Monoclinic Cu2ZnIn2Se3S2 from first principles

Cu2ZnIn2Se3S2 was modelled from Cu2HgIn2S5 (Cm; itself a constructed crystal) by replacing 60% of the S by Se in an ordered pattern, then replacing Hg by Zn.

Method
We optimised the atoms and lattice with plane-wave r2SCAN in our DFT code, keeping the symmetry. We then ran G0W0@HSE06 (VASP) on the result. For comparison we relaxed it with PBEsol (our DFT code).

Computing times, on virtual CPUs of a shared AMD EPYC server
Method | k-points | One run
r2SCAN (our DFT code) | 6×5×6 | 3 min on 1 CPU
PBEsol (our DFT code) | 6×5×6 | 1.7 min on 1 CPU
r2SCAN+rVV10 (VASP) | 6×5×6 | not given
HSE06 (our DFT code) | 4×3×4 | 91 s on 2 CPUs
G0W0@HSE06 (VASP) | 3×2×3 | not given
evGW0@r2SCAN (VASP) | 3×2×3 | not given
One run is the wall time to compute the 10-atom cell from scratch, at fixed geometry with those k-points, plus any analysis of its bands, orbitals and charges, which differs between methods. Semilocal runs correct the energies, forces and stresses of HSE06 (our DFT code) for a coarse k-mesh, and a single run's time leaves them out.

The G0W0@HSE06 gap is rough, as its basis and k-mesh aren't fully converged. The formation energy's elemental references include the S8 molecule.

Structure
Monoclinic, Cm (No. 8), with a = 20.847 Å, b = 4.027 Å, c = 5.643 Å, β = 105.7°
Se 2a (0.0950, 0, 0.865), 2a (0.2942, 0, 0.058), 2a (0.9040, 0, 0.631)
S 2a (0.4931, 0, 0.210), 2a (0.6934, 0, 0.407)
Cu 2a (0.9948, 0, 0.017), 2a (0.1940, 0, 0.213)
In 2a (0.5918, 0, 0.572), 2a (0.7944, 0, 0.762)
Zn 2a (0.4042, 0, 0.378)

Properties
Property | Method and value
Band gap (eV) | r2SCAN gives 0.28, G0W0@HSE06 gives 0.91, PBEsol gives 0.05
Formation energy (eV/atom) | r2SCAN gives −0.647, PBEsol gives −0.495
Volume per atom (Å³) | r2SCAN gives 22.81, PBEsol gives 22.33
Bulk modulus (GPa) | PBEsol gives 68
Shear modulus (GPa) | PBEsol gives 25
Debye temperature from elasticity (K) | PBEsol gives 257

The r2SCAN gap is so narrow that the bands may be crossed or inverted. The self-consistent evGW0@r2SCAN in the program VASP gives a band gap of 0.59 eV.

Stability
At 0 K, r2SCAN finds no imaginary vibration at the zone centre.